Relaxed crystal structures

LiAg7 (Fm-3m), relaxed in r2SCAN:
{"group": "Fm-3m", "cell": {"a": 8.171}, "sites": [["Li", "4a", 0, 0, 0], ["Ag", "4b", 0.5, 0.5, 0.5], ["Ag", "24d", 0, 0.25, 0.25]]}

TiZn7 (Fm-3m), relaxed in r2SCAN:
{"group": "Fm-3m", "cell": {"a": 7.777}, "sites": [["Ti", "4a", 0, 0, 0], ["Zn", "4b", 0.5, 0.5, 0.5], ["Zn", "24d", 0, 0.25, 0.25]]}

WZn7 (Fm-3m), relaxed in r2SCAN:
{"group": "Fm-3m", "cell": {"a": 7.706}, "sites": [["W", "4a", 0, 0, 0], ["Zn", "4b", 0.5, 0.5, 0.5], ["Zn", "24d", 0, 0.25, 0.25]]}

ZnAl7 (Fm-3m), relaxed in r2SCAN:
{"group": "Fm-3m", "cell": {"a": 7.951}, "sites": [["Zn", "4a", 0, 0, 0], ["Al", "4b", 0.5, 0.5, 0.5], ["Al", "24d", 0, 0.25, 0.25]]}

LiZn7 (Fm-3m), relaxed in r2SCAN:
{"group": "Fm-3m", "cell": {"a": 7.661}, "sites": [["Li", "4a", 0, 0, 0], ["Zn", "4b", 0.5, 0.5, 0.5], ["Zn", "24d", 0, 0.25, 0.25]]}

Zn7Al (Fm-3m), relaxed in r2SCAN:
{"group": "Fm-3m", "cell": {"a": 7.765}, "sites": [["Al", "4a", 0, 0, 0], ["Zn", "4b", 0.5, 0.5, 0.5], ["Zn", "24d", 0, 0.25, 0.25]]}

Zn7Al (R-3m), relaxed in r2SCAN:
{"group": "R-3m", "cell": {"a": 5.281, "c": 14.677}, "sites": [["Al", "3a", 0, 0, 0], ["Zn", "3b", 0, 0, 0.5], ["Zn", "9d", 0.5, 0, 0.5], ["Zn", "9e", 0.5, 0, 0]]}

Zn7Al (R-3m), relaxed in r2SCAN:
{"group": "R-3m", "cell": {"a": 5.632, "c": 12.784}, "sites": [["Al", "3a", 0, 0, 0], ["Zn", "3b", 0, 0, 0.5], ["Zn", "9d", 0.5, 0, 0.5], ["Zn", "9e", 0.5, 0, 0]]}

Ag6CdZn (Fm-3m), relaxed in PBEsol:
{"group": "Fm-3m", "cell": {"a": 8.109}, "sites": [["Zn", "4a", 0, 0, 0], ["Cd", "4b", 0.5, 0.5, 0.5], ["Ag", "24d", 0, 0.25, 0.25]]}

Ag6ZnGa (Fm-3m), relaxed in PBEsol:
{"group": "Fm-3m", "cell": {"a": 8.032}, "sites": [["Zn", "4a", 0, 0, 0], ["Ga", "4b", 0.5, 0.5, 0.5], ["Ag", "24d", 0, 0.25, 0.25]]}

Ag6ZnGa (Fm-3m), relaxed in r2SCAN:
{"group": "Fm-3m", "cell": {"a": 8.112}, "sites": [["Zn", "4a", 0, 0, 0], ["Ga", "4b", 0.5, 0.5, 0.5], ["Ag", "24d", 0, 0.25, 0.25]]}
